Relaxed structures from a DFT study of the Σ99 (557)[1-10] symmetric tilt grain boundary in diamond-cubic Ge

They can include metastable forms and reference structures, such as a clean host or a free molecule. Learned potentials proposed many of the starting structures, and made any amorphous part.

One form of the boundary (Ge232), relaxed in r2SCAN:
232
Lattice="8.028 0 0 2.007 19.9694 0 0 0 33.6174" pbc="T T T"
Ge 7.027 13.575 0.047
Ge 3.01 13.58 0.073
Ge 5.018 10.196 0.379
Ge 9.029 10.195 0.379
Ge 7.024 16.029 0.376
Ge 3.008 16.017 0.499
Ge 5.022 12.565 1.042
Ge 9.028 12.563 1.044
Ge 3.011 6.705 1.079
Ge 7.023 6.72 1.111
Ge 3.01 9.139 1.27
Ge 7.023 9.156 1.287
Ge 1.019 3.296 1.942
Ge 5.002 3.294 1.943
Ge 1.006 5.743 2.157
Ge 5.012 5.74 2.159
Ge 5.018 19.896 2.425
Ge 9.026 19.895 2.422
Ge 7.024 16.424 2.799
Ge 3.009 2.332 3.045
Ge 7.025 2.336 3.013
Ge 3.008 16.419 2.976
Ge 3.007 18.864 3.376
Ge 7.022 18.857 3.374
Ge 5.027 12.932 3.486
Ge 9.023 12.928 3.488
Ge 3.007 9.552 3.619
Ge 7.016 9.577 3.633
Ge 5.069 15.357 3.853
Ge 8.975 15.354 3.855
Ge 3.011 11.874 4.405
Ge 7.022 11.89 4.459
Ge 1 6.196 4.576
Ge 5.014 6.175 4.583
Ge 0.99 8.644 4.638
Ge 5.019 8.631 4.641
Ge 2.992 2.767 5.548
Ge 7.038 2.762 5.529
Ge 2.995 5.276 5.702
Ge 7.031 5.267 5.694
Ge 3.006 19.171 5.805
Ge 7.02 19.345 5.8
Ge 5.73 15.772 6.18
Ge 8.31 15.772 6.181
Ge 0.999 1.643 6.57
Ge 5.016 1.743 6.566
Ge 5.077 18.129 6.655
Ge 8.963 18.13 6.656
Ge 5.041 9.778 6.79
Ge 9.009 9.778 6.793
Ge 3.012 11.126 6.765
Ge 7.025 11.237 6.866
Ge 3.012 6.432 7.913
Ge 7.025 6.418 7.91
Ge 5.023 14.331 8.09
Ge 9.022 14.331 8.09
Ge 0.999 7.846 8.209
Ge 5.026 7.848 8.207
Ge 3.01 12.909 8.378
Ge 7.023 12.973 8.644
Ge 4.962 18.267 9.071
Ge 9.08 18.266 9.072
Ge 5.015 1.668 9.158
Ge 1.003 1.797 9.156
Ge 1.732 16.018 9.682
Ge 4.283 16.018 9.681
Ge 7.021 19.263 9.937
Ge 3.007 19.448 9.915
Ge 3.021 5.193 10.069
Ge 7.004 5.19 10.068
Ge 3.03 2.742 10.216
Ge 7.003 2.74 10.207
Ge 1.001 8.425 10.561
Ge 5.014 8.445 10.557
Ge 3.005 12.112 10.861
Ge 7.024 12.087 10.996
Ge 0.997 6.056 11.184
Ge 5.013 6.088 11.196
Ge 3.005 9.622 11.319
Ge 7.025 9.598 11.354
Ge 4.959 15.467 11.931
Ge 9.086 15.471 11.933
Ge 4.992 13.019 12.061
Ge 9.053 13.024 12.063
Ge 3.009 18.917 12.341
Ge 7.022 18.936 12.358
Ge 3.011 2.341 12.741
Ge 7.024 2.336 12.718
Ge 7.022 16.519 12.772
Ge 3.01 16.517 12.98
Ge 5.008 19.919 13.337
Ge 9.038 19.917 13.334
Ge 1.001 5.705 13.562
Ge 5.018 5.707 13.568
Ge 0.992 3.282 13.827
Ge 5.03 3.282 13.828
Ge 3.01 9.215 13.774
Ge 7.025 9.201 13.8
Ge 3.009 6.807 14.427
Ge 7.025 6.795 14.449
Ge 5.004 12.615 14.489
Ge 9.044 12.617 14.49
Ge 5.014 10.181 14.795
Ge 9.036 10.182 14.795
Ge 7.023 16.098 15.207
Ge 3.011 16.113 15.359
Ge 3.012 13.662 15.508
Ge 7.024 13.661 15.464
Ge 5.02 19.499 15.774
Ge 9.03 19.494 15.772
Ge 0.984 2.889 16.278
Ge 5.039 2.895 16.281
Ge 5.044 17.098 16.305
Ge 9.004 17.093 16.303
Ge 1.001 0.487 16.798
Ge 5.021 0.493 16.799
Ge 3.008 6.394 16.856
Ge 7.025 6.389 16.882
Ge 3.011 3.94 17.185
Ge 1.006 9.774 17.188
Ge 5.017 9.773 17.188
Ge 7.027 3.953 17.307
Ge 1.007 7.407 17.853
Ge 5.013 7.405 17.851
Ge 3.012 13.25 17.92
Ge 7.024 13.265 17.887
Ge 3.012 10.813 18.096
Ge 7.025 10.83 18.078
Ge 5.033 16.675 18.751
Ge 9.016 16.674 18.75
Ge 5.023 14.229 18.968
Ge 9.029 14.227 18.965
Ge 1.009 0.074 19.231
Ge 5.017 0.074 19.234
Ge 3.011 3.546 19.608
Ge 7.027 3.551 19.785
Ge 3.011 17.634 19.822
Ge 7.026 17.637 19.854
Ge 3.013 1.112 20.183
Ge 7.028 1.106 20.184
Ge 1.012 7.042 20.296
Ge 5.008 7.038 20.295
Ge 3.019 10.392 20.442
Ge 7.028 10.417 20.428
Ge 1.06 4.615 20.664
Ge 4.966 4.612 20.662
Ge 7.024 8.096 21.214
Ge 3.013 8.079 21.268
Ge 9.045 11.325 21.447
Ge 5.021 13.794 21.392
Ge 9.035 13.774 21.385
Ge 5.016 11.338 21.45
Ge 2.997 17.207 22.338
Ge 7.044 17.203 22.356
Ge 3.004 14.702 22.503
Ge 7.04 14.694 22.511
Ge 3.015 0.624 22.609
Ge 7.029 0.799 22.614
Ge 1.725 4.197 22.99
Ge 4.305 4.197 22.988
Ge 5.019 18.226 23.375
Ge 9.036 18.326 23.378
Ge 1.072 1.839 23.464
Ge 4.958 1.841 23.464
Ge 7.023 8.843 23.573
Ge 1.026 10.192 23.602
Ge 4.994 10.192 23.599
Ge 3.01 8.733 23.674
Ge 7.023 13.538 24.722
Ge 3.01 13.552 24.719
Ge 1.013 5.638 24.898
Ge 5.012 5.638 24.899
Ge 5.009 12.121 25.015
Ge 9.036 12.124 25.018
Ge 7.026 7.06 25.187
Ge 3.012 6.996 25.452
Ge 0.956 1.704 25.88
Ge 5.073 1.703 25.879
Ge 9.032 18.173 25.965
Ge 5.02 18.301 25.966
Ge 5.752 3.951 26.49
Ge 8.303 3.952 26.49
Ge 7.028 0.522 26.724
Ge 3.014 0.707 26.746
Ge 3.031 14.78 26.876
Ge 7.014 14.776 26.878
Ge 3.032 17.23 27.016
Ge 7.005 17.227 27.025
Ge 5.021 11.525 27.366
Ge 9.034 11.544 27.37
Ge 7.03 7.857 27.669
Ge 3.011 7.883 27.805
Ge 5.022 13.881 28.005
Ge 9.038 13.914 27.993
Ge 7.03 10.347 28.127
Ge 3.01 10.372 28.162
Ge 0.949 4.499 28.742
Ge 5.076 4.502 28.74
Ge 0.982 6.945 28.872
Ge 5.043 6.951 28.87
Ge 7.026 1.052 29.15
Ge 3.013 1.033 29.167
Ge 3.011 17.634 29.527
Ge 7.024 17.629 29.549
Ge 3.013 3.45 29.581
Ge 7.025 3.452 29.788
Ge 0.997 0.052 30.143
Ge 5.027 0.051 30.146
Ge 5.017 14.262 30.376
Ge 9.034 14.264 30.371
Ge 3.01 10.768 30.609
Ge 7.025 10.755 30.583
Ge 5.005 16.687 30.637
Ge 9.043 16.687 30.636
Ge 7.026 13.162 31.235
Ge 0.991 7.352 31.298
Ge 5.031 7.354 31.297
Ge 3.01 13.174 31.258
Ge 0.999 9.788 31.604
Ge 5.021 9.789 31.604
Ge 3.012 3.871 32.016
Ge 7.024 3.856 32.168
Ge 3.011 6.308 32.272
Ge 7.023 6.307 32.317
Ge 1.005 0.476 32.58
Ge 5.015 0.47 32.583
Ge 1.031 2.876 33.111
Ge 4.991 2.872 33.113
Ge 4.996 17.075 33.089
Ge 9.051 17.08 33.087
Ge 5.014 19.476 33.608
Ge 9.034 19.483 33.607

One form of the boundary (Ge240), relaxed in r2SCAN:
240
Lattice="8.028 0 0 2.007 19.9694 0 0 0 34.5852" pbc="T T T"
Ge 7.028 11.748 0.027
Ge 3.008 11.752 0.031
Ge 1.003 8.32 0.435
Ge 5.016 8.333 0.426
Ge 2.977 14.18 0.472
Ge 7.058 14.174 0.462
Ge 5.017 10.713 0.994
Ge 9.032 10.701 0.994
Ge 3.034 4.925 1.172
Ge 6.999 4.932 1.182
Ge 3.015 7.363 1.494
Ge 7.017 7.369 1.5
Ge 1.006 1.501 1.94
Ge 5.016 1.501 1.962
Ge 1.003 3.952 2.151
Ge 5.015 3.938 2.282
Ge 9.033 18.053 2.332
Ge 5.014 18.056 2.365
Ge 7.045 14.582 2.84
Ge 2.989 14.592 2.853
Ge 3.007 0.475 2.987
Ge 7.028 0.47 2.973
Ge 3.003 17.024 3.292
Ge 7.029 17.01 3.268
Ge 5.017 11.1 3.428
Ge 9.032 11.092 3.43
Ge 5.017 13.514 3.679
Ge 9.03 13.497 3.727
Ge 3.007 7.79 3.945
Ge 7.021 7.796 3.95
Ge 3.012 10.186 4.54
Ge 7.022 10.193 4.546
Ge 1.003 4.35 4.552
Ge 5.015 4.358 4.739
Ge 1 6.819 4.964
Ge 5.014 6.825 4.979
Ge 3.001 0.833 5.487
Ge 7.034 0.834 5.477
Ge 7.075 3.314 5.65
Ge 2.955 3.314 5.656
Ge 2.998 17.401 5.702
Ge 7.026 17.376 5.671
Ge 5.011 13.92 6.027
Ge 9.024 13.882 6.069
Ge 5.01 16.285 6.471
Ge 9.028 16.262 6.475
Ge 3.005 19.732 6.525
Ge 7.026 19.704 6.469
Ge 3.028 10.69 7.029
Ge 7.002 10.703 7.036
Ge 3.025 13.119 7.201
Ge 6.996 13.137 7.215
Ge 5.013 7.294 7.395
Ge 0.998 7.485 7.356
Ge 2.281 3.985 7.906
Ge 7.745 3.983 7.903
Ge 5.016 9.721 8.126
Ge 1 9.833 8.112
Ge 2.933 6.342 8.27
Ge 7.091 6.338 8.266
Ge 5 15.937 8.842
Ge 9.047 15.929 8.845
Ge 7.027 19.244 8.981
Ge 3.009 19.403 9.081
Ge 3.013 14.555 9.226
Ge 7.02 14.593 9.236
Ge 4.996 18.113 9.843
Ge 9.054 18.108 9.845
Ge 3.005 2.729 9.878
Ge 7.027 2.729 9.88
Ge 5.017 1.347 10.205
Ge 1.003 1.451 10.508
Ge 3.05 6.742 10.663
Ge 6.976 6.743 10.659
Ge 9.03 10.144 10.691
Ge 5.015 10.272 10.676
Ge 3.746 4.516 11.341
Ge 6.282 4.518 11.338
Ge 0.999 7.787 11.522
Ge 5.013 7.961 11.476
Ge 2.992 13.798 11.551
Ge 7.035 13.802 11.551
Ge 2.99 11.307 11.714
Ge 7.043 11.309 11.711
Ge 5.016 17.374 12.238
Ge 9.026 17.39 12.246
Ge 5.014 14.863 12.53
Ge 9.029 14.891 12.551
Ge 5.013 0.79 12.708
Ge 1.005 0.767 12.877
Ge 3.011 18.316 13.312
Ge 7.017 18.348 13.283
Ge 3.07 4.11 13.605
Ge 6.964 4.109 13.598
Ge 3.04 1.695 13.879
Ge 6.994 1.693 13.87
Ge 5.016 7.561 13.925
Ge 1.002 7.576 13.952
Ge 3.01 10.992 14.231
Ge 7.026 10.992 14.23
Ge 1.002 5.159 14.367
Ge 5.019 5.176 14.59
Ge 3.019 8.612 14.883
Ge 7.015 8.611 14.885
Ge 5.016 14.476 14.963
Ge 9.032 14.481 14.989
Ge 5.019 12.029 15.254
Ge 9.033 12.031 15.261
Ge 3.013 17.883 15.746
Ge 7.022 17.895 15.724
Ge 3.024 15.445 16.039
Ge 7.011 15.453 16.025
Ge 3.028 1.282 16.283
Ge 7.008 1.286 16.273
Ge 1.003 4.739 16.769
Ge 5.023 18.858 16.797
Ge 9.027 18.865 16.783
Ge 5.018 4.769 16.94
Ge 1.003 2.313 17.205
Ge 5.02 2.323 17.255
Ge 3.007 8.222 17.319
Ge 7.027 8.217 17.323
Ge 5.019 11.637 17.719
Ge 9.032 11.65 17.727
Ge 2.977 5.795 17.754
Ge 7.058 5.789 17.764
Ge 1.003 9.269 18.286
Ge 5.018 9.257 18.287
Ge 3.036 15.037 18.475
Ge 7.001 15.045 18.464
Ge 3.018 12.6 18.793
Ge 7.02 12.607 18.786
Ge 9.029 18.468 19.232
Ge 5.019 18.469 19.255
Ge 9.032 16.017 19.444
Ge 1.002 1.917 19.625
Ge 5.02 16.031 19.575
Ge 5.021 1.913 19.658
Ge 2.99 5.388 20.133
Ge 7.046 5.378 20.146
Ge 3.007 19.499 20.266
Ge 7.028 19.495 20.28
Ge 7.032 2.946 20.585
Ge 3.007 2.96 20.561
Ge 1.003 8.877 20.722
Ge 5.018 8.869 20.721
Ge 1.005 6.473 21.019
Ge 5.018 6.455 20.972
Ge 3.014 12.174 21.243
Ge 7.028 12.18 21.237
Ge 3.013 9.777 21.838
Ge 7.023 9.784 21.833
Ge 9.032 15.62 21.845
Ge 5.02 15.611 22.032
Ge 5.021 13.145 22.271
Ge 9.035 13.151 22.256
Ge 3.001 19.135 22.769
Ge 7.034 19.136 22.779
Ge 2.96 16.656 22.942
Ge 7.08 16.656 22.949
Ge 3.009 2.593 22.963
Ge 7.037 2.568 22.995
Ge 5.025 6.05 23.32
Ge 1.011 6.087 23.362
Ge 7.03 0.238 23.818
Ge 3.009 0.266 23.762
Ge 1.007 3.707 23.768
Ge 5.025 3.684 23.763
Ge 3.033 9.266 24.329
Ge 7.007 9.279 24.322
Ge 3.039 6.832 24.508
Ge 7.01 6.851 24.493
Ge 9.037 12.484 24.649
Ge 5.022 12.675 24.687
Ge 2.29 15.987 25.195
Ge 7.754 15.984 25.199
Ge 9.035 10.137 25.405
Ge 5.019 10.249 25.419
Ge 2.944 13.631 25.559
Ge 7.102 13.628 25.562
Ge 0.988 4.041 26.137
Ge 5.035 4.032 26.135
Ge 3.008 0.726 26.274
Ge 7.026 0.566 26.374
Ge 3.015 5.376 26.529
Ge 7.022 5.414 26.519
Ge 0.982 1.862 27.137
Ge 5.039 1.856 27.136
Ge 3.008 17.24 27.172
Ge 7.03 17.24 27.171
Ge 5.018 18.622 27.498
Ge 9.032 18.519 27.8
Ge 5.02 9.697 27.968
Ge 1.005 9.826 27.983
Ge 3.059 13.226 27.952
Ge 6.985 13.228 27.955
Ge 3.753 15.451 28.631
Ge 6.289 15.453 28.634
Ge 3 6.167 28.844
Ge 7.043 6.171 28.844
Ge 5.022 12.008 28.768
Ge 9.036 12.183 28.815
Ge 2.992 8.661 29.004
Ge 7.045 8.662 29.007
Ge 1.009 2.58 29.538
Ge 5.019 2.595 29.53
Ge 1.006 5.079 29.843
Ge 5.021 5.106 29.823
Ge 5.022 19.18 30.001
Ge 9.03 19.203 30.169
Ge 3.018 1.621 30.575
Ge 7.024 1.653 30.605
Ge 3.071 15.86 30.891
Ge 6.965 15.86 30.897
Ge 5.019 12.408 31.218
Ge 9.033 12.393 31.245
Ge 3.041 18.277 31.163
Ge 6.995 18.275 31.171
Ge 3.009 8.978 31.523
Ge 7.025 8.978 31.523
Ge 9.033 14.81 31.659
Ge 5.016 14.793 31.883
Ge 3.02 11.358 32.178
Ge 7.016 11.357 32.175
Ge 1.003 5.488 32.282
Ge 5.019 5.494 32.255
Ge 5.016 7.941 32.547
Ge 1.002 7.939 32.553
Ge 3.013 2.074 33.016
Ge 7.022 2.086 33.039
Ge 3.024 4.516 33.317
Ge 7.011 4.525 33.332
Ge 3.027 18.684 33.565
Ge 7.007 18.688 33.576
Ge 1.008 1.105 34.076
Ge 5.012 1.111 34.09
Ge 9.032 15.23 34.062
Ge 5.017 15.201 34.232
Ge 5.015 17.646 34.548
Ge 9.032 17.656 34.498

One form of the boundary (Ge240), relaxed in r2SCAN:
240
Lattice="8.028 0 0 2.007 19.9694 0 0 0 34.6132" pbc="T T T"
Ge 3.014 11.748 0.057
Ge 7.022 11.747 0.058
Ge 1.002 8.324 0.46
Ge 5.017 8.324 0.455
Ge 3.04 14.173 0.504
Ge 6.994 14.174 0.507
Ge 5.017 10.703 1.023
Ge 9.032 10.706 1.024
Ge 3.031 4.923 1.193
Ge 7.001 4.931 1.201
Ge 3.013 7.361 1.522
Ge 7.019 7.366 1.526
Ge 1.004 1.5 1.968
Ge 5.018 1.499 1.984
Ge 1.002 3.951 2.173
Ge 5.015 3.938 2.298
Ge 5.014 18.047 2.376
Ge 9.032 18.054 2.381
Ge 3.027 14.581 2.882
Ge 7.007 14.586 2.887
Ge 3.008 0.467 3.001
Ge 7.027 0.471 3.006
Ge 3.009 17.01 3.312
Ge 7.022 17.019 3.314
Ge 5.018 11.091 3.46
Ge 9.031 11.094 3.46
Ge 9.031 13.506 3.723
Ge 5.016 13.497 3.757
Ge 3.006 7.789 3.976
Ge 7.022 7.788 3.977
Ge 1.002 4.351 4.573
Ge 3.011 10.188 4.576
Ge 7.022 10.183 4.573
Ge 5.013 4.353 4.753
Ge 1 6.818 4.997
Ge 5.013 6.819 5.008
Ge 3.002 0.825 5.503
Ge 7.031 0.834 5.506
Ge 2.955 3.305 5.663
Ge 7.073 3.31 5.663
Ge 3.001 17.379 5.719
Ge 7.023 17.397 5.722
Ge 5.01 13.913 6.091
Ge 9.023 13.883 6.079
Ge 5.017 16.283 6.508
Ge 9.021 16.26 6.504
Ge 3.006 19.706 6.527
Ge 7.025 19.731 6.527
Ge 3.03 10.699 7.07
Ge 7 10.686 7.063
Ge 7.006 13.115 7.237
Ge 3.013 13.135 7.253
Ge 5.012 7.288 7.425
Ge 1.001 7.482 7.394
Ge 2.283 3.974 7.91
Ge 7.743 3.977 7.91
Ge 1.002 9.839 8.148
Ge 5.014 9.704 8.158
Ge 2.936 6.328 8.299
Ge 7.091 6.331 8.299
Ge 5.039 15.935 8.878
Ge 9.009 15.931 8.876
Ge 3.01 19.263 9.052
Ge 7.026 19.396 9.076
Ge 7.024 14.55 9.264
Ge 3.01 14.599 9.27
Ge 2.906 2.726 9.916
Ge 7.126 2.726 9.916
Ge 5.037 18.115 9.875
Ge 9.012 18.11 9.877
Ge 1.003 1.283 10.419
Ge 5.017 1.524 10.377
Ge 2.943 6.738 10.699
Ge 7.084 6.739 10.699
Ge 5.015 10.132 10.728
Ge 9.03 10.282 10.715
Ge 2.269 4.519 11.414
Ge 7.761 4.521 11.413
Ge 5.013 7.773 11.541
Ge 1 7.972 11.527
Ge 3.02 13.808 11.585
Ge 7.007 13.796 11.59
Ge 3.032 11.313 11.747
Ge 7.002 11.305 11.753
Ge 5.015 17.396 12.276
Ge 9.026 17.376 12.276
Ge 5.017 14.895 12.571
Ge 9.026 14.865 12.581
Ge 5.018 0.824 12.813
Ge 0.999 0.747 12.851
Ge 3.004 18.313 13.35
Ge 7.024 18.36 13.316
Ge 2.948 4.106 13.667
Ge 7.084 4.113 13.668
Ge 3 1.69 13.922
Ge 7.033 1.699 13.92
Ge 1.003 7.572 13.972
Ge 5.015 7.57 13.98
Ge 3.013 10.996 14.268
Ge 7.023 10.99 14.271
Ge 5.015 5.159 14.425
Ge 1.005 5.188 14.644
Ge 3.006 8.615 14.924
Ge 7.027 8.611 14.925
Ge 5.018 14.481 14.999
Ge 9.03 14.48 15.024
Ge 5.02 12.033 15.295
Ge 9.032 12.03 15.298
Ge 3.011 17.879 15.783
Ge 7.024 17.905 15.761
Ge 3.023 15.442 16.073
Ge 7.013 15.46 16.06
Ge 3.012 1.282 16.326
Ge 7.024 1.287 16.32
Ge 5.017 4.746 16.828
Ge 5.017 18.859 16.834
Ge 9.033 18.865 16.825
Ge 1.004 4.771 16.989
Ge 1.004 2.323 17.279
Ge 5.019 2.32 17.269
Ge 3.013 8.222 17.364
Ge 7.021 8.222 17.364
Ge 3.041 5.796 17.814
Ge 6.995 5.796 17.81
Ge 5.018 11.646 17.762
Ge 9.033 11.646 17.766
Ge 1.003 9.264 18.331
Ge 5.018 9.267 18.329
Ge 3.034 15.039 18.508
Ge 7.004 15.047 18.499
Ge 3.016 12.604 18.833
Ge 7.022 12.608 18.829
Ge 5.017 18.47 19.291
Ge 9.031 18.47 19.275
Ge 9.033 16.019 19.48
Ge 5.02 16.032 19.605
Ge 1.003 1.916 19.687
Ge 5.021 1.922 19.682
Ge 3.028 5.384 20.194
Ge 7.008 5.389 20.189
Ge 3.008 19.499 20.313
Ge 7.027 19.503 20.308
Ge 3.013 2.95 20.621
Ge 7.026 2.959 20.619
Ge 1.004 8.875 20.767
Ge 5.018 8.879 20.766
Ge 1.004 6.463 21.03
Ge 5.019 6.473 21.063
Ge 3.013 12.181 21.284
Ge 7.029 12.18 21.283
Ge 3.013 9.786 21.879
Ge 7.024 9.782 21.883
Ge 9.033 15.619 21.88
Ge 5.022 15.616 22.059
Ge 5.022 13.151 22.314
Ge 9.035 13.151 22.304
Ge 3.004 19.136 22.812
Ge 7.033 19.144 22.81
Ge 3.012 2.572 23.028
Ge 7.034 2.591 23.026
Ge 2.962 16.659 22.969
Ge 7.08 16.665 22.97
Ge 1.012 6.086 23.385
Ge 5.025 6.056 23.398
Ge 3.01 0.238 23.834
Ge 7.029 0.263 23.833
Ge 1.014 3.709 23.811
Ge 5.018 3.686 23.815
Ge 3.035 9.283 24.369
Ge 7.005 9.27 24.377
Ge 3.029 6.854 24.544
Ge 7.022 6.835 24.559
Ge 9.034 12.488 24.7
Ge 5.023 12.682 24.732
Ge 2.292 15.993 25.217
Ge 7.752 15.996 25.217
Ge 9.033 10.13 25.454
Ge 5.021 10.265 25.465
Ge 2.944 13.638 25.606
Ge 7.099 13.641 25.606
Ge 1.026 4.038 26.183
Ge 4.996 4.034 26.185
Ge 3.009 0.573 26.382
Ge 7.025 0.706 26.358
Ge 3.011 5.42 26.57
Ge 7.025 5.371 26.576
Ge 1.023 1.86 27.183
Ge 4.998 1.854 27.182
Ge 2.909 17.243 27.222
Ge 7.129 17.243 27.222
Ge 5.018 18.446 27.683
Ge 9.032 18.686 27.725
Ge 1.005 9.688 28.022
Ge 5.02 9.838 28.035
Ge 2.951 13.231 28.005
Ge 7.092 13.232 28.005
Ge 2.274 15.449 28.72
Ge 7.766 15.45 28.721
Ge 9.035 11.998 28.834
Ge 5.022 12.196 28.848
Ge 3.028 6.173 28.897
Ge 7.015 6.161 28.891
Ge 3.033 8.664 29.059
Ge 7.003 8.657 29.053
Ge 1.009 2.593 29.582
Ge 5.02 2.573 29.583
Ge 1.009 5.105 29.887
Ge 5.018 5.074 29.878
Ge 5.017 19.146 30.119
Ge 9.036 19.222 30.158
Ge 3.011 1.61 30.623
Ge 7.031 1.656 30.656
Ge 2.951 15.857 30.975
Ge 7.087 15.863 30.974
Ge 3.002 18.27 31.226
Ge 7.035 18.279 31.228
Ge 5.02 12.4 31.287
Ge 9.032 12.398 31.279
Ge 3.012 8.979 31.578
Ge 7.022 8.973 31.574
Ge 5.02 14.811 31.732
Ge 9.03 14.782 31.95
Ge 3.008 11.359 32.231
Ge 7.029 11.355 32.23
Ge 1.005 5.49 32.33
Ge 5.017 5.489 32.306
Ge 1.003 7.939 32.605
Ge 5.015 7.937 32.601
Ge 3.011 2.064 33.067
Ge 7.024 2.091 33.089
Ge 3.022 4.509 33.367
Ge 7.012 4.528 33.379
Ge 3.011 18.683 33.627
Ge 7.023 18.688 33.632
Ge 1.002 1.104 34.132
Ge 5.018 1.111 34.141
Ge 5.018 15.224 34.134
Ge 9.031 15.198 34.296
Ge 5.016 17.649 34.576
Ge 9.031 17.647 34.585

One form of the boundary (Ge112), relaxed in r2SCAN:
112
Lattice="4.014 0 0 2.007 19.9694 0 0 0 32.7096" pbc="T T T"
Ge 4.014 12.04 0.153
Ge 2.007 6.252 0.324
Ge 4.014 2.819 0.777
Ge 2.007 8.656 0.872
Ge 4.014 19.361 1.098
Ge 4.014 5.229 1.355
Ge 2.007 1.789 1.746
Ge 2.007 15.956 1.679
Ge 2.007 18.369 2.054
Ge 4.014 12.449 2.543
Ge 4.014 14.875 2.598
Ge 2.007 9.096 3.311
Ge 2.007 11.551 3.666
Ge 4.014 5.64 3.881
Ge 2.007 2.2 4.215
Ge 4.014 8.092 4.332
Ge 2.007 18.778 4.422
Ge 2.007 4.581 4.906
Ge 4.014 15.299 4.951
Ge 4.014 1.133 5.145
Ge 4.014 17.691 5.211
Ge 2.007 12.075 6.111
Ge 2.007 14.584 6.18
Ge 4.014 8.507 6.788
Ge 4.014 11.112 7.195
Ge 2.007 4.79 7.472
Ge 4.014 1.197 7.613
Ge 4.014 17.661 7.579
Ge 2.007 7.362 7.754
Ge 2.007 16.303 8.028
Ge 4.014 3.564 8.444
Ge 4.014 19.941 8.42
Ge 4.014 11.914 9.631
Ge 2.007 8.192 10.076
Ge 2.007 15.642 10.36
Ge 4.014 9.606 10.514
Ge 2.007 13.125 10.604
Ge 4.014 19.349 10.801
Ge 4.014 3.013 10.993
Ge 4.014 16.812 11.283
Ge 4.014 0.504 11.681
Ge 2.007 6.532 11.991
Ge 2.007 4.019 12.052
Ge 4.014 9.668 12.92
Ge 2.007 13.059 13.135
Ge 4.014 7.271 13.209
Ge 4.014 16.526 13.723
Ge 2.007 10.723 13.801
Ge 4.014 0.05 14.102
Ge 4.014 14.098 14.169
Ge 2.007 3.513 14.529
Ge 2.007 17.586 14.675
Ge 2.007 1.076 15.043
Ge 4.014 4.431 15.638
Ge 4.014 6.861 15.572
Ge 2.007 10.345 16.199
Ge 2.007 7.93 16.508
Ge 4.014 13.717 16.679
Ge 2.007 17.151 17.131
Ge 4.014 11.313 17.227
Ge 2.007 0.608 17.453
Ge 2.007 14.74 17.709
Ge 4.014 4.013 18.033
Ge 4.014 18.181 18.1
Ge 4.014 1.601 18.409
Ge 2.007 7.52 18.898
Ge 2.007 5.094 18.953
Ge 4.014 10.873 19.666
Ge 4.014 8.418 20.021
Ge 2.007 14.329 20.236
Ge 4.014 17.769 20.57
Ge 2.007 11.877 20.686
Ge 4.014 1.192 20.777
Ge 2.007 4.671 21.306
Ge 4.014 15.388 21.261
Ge 2.007 18.836 21.5
Ge 2.007 2.279 21.566
Ge 4.014 5.386 22.534
Ge 4.014 7.894 22.466
Ge 2.007 11.462 23.143
Ge 2.007 8.858 23.55
Ge 4.014 15.179 23.827
Ge 2.007 2.308 23.933
Ge 2.007 18.773 23.967
Ge 4.014 12.607 24.109
Ge 4.014 3.667 24.383
Ge 2.007 0.029 24.775
Ge 2.007 16.405 24.798
Ge 2.007 8.056 25.985
Ge 4.014 11.778 26.431
Ge 4.014 4.327 26.715
Ge 2.007 10.364 26.869
Ge 4.014 6.844 26.959
Ge 2.007 0.62 27.156
Ge 2.007 16.957 27.348
Ge 2.007 3.158 27.638
Ge 2.007 19.465 28.036
Ge 4.014 13.438 28.345
Ge 4.014 15.951 28.407
Ge 2.007 10.301 29.275
Ge 4.014 6.91 29.489
Ge 2.007 12.698 29.563
Ge 2.007 3.443 30.078
Ge 4.014 9.246 30.156
Ge 2.007 5.871 30.524
Ge 2.007 19.92 30.457
Ge 4.014 16.456 30.884
Ge 4.014 2.384 31.03
Ge 4.014 18.894 31.398
Ge 2.007 13.108 31.927
Ge 2.007 15.538 31.993
Ge 4.014 9.624 32.554
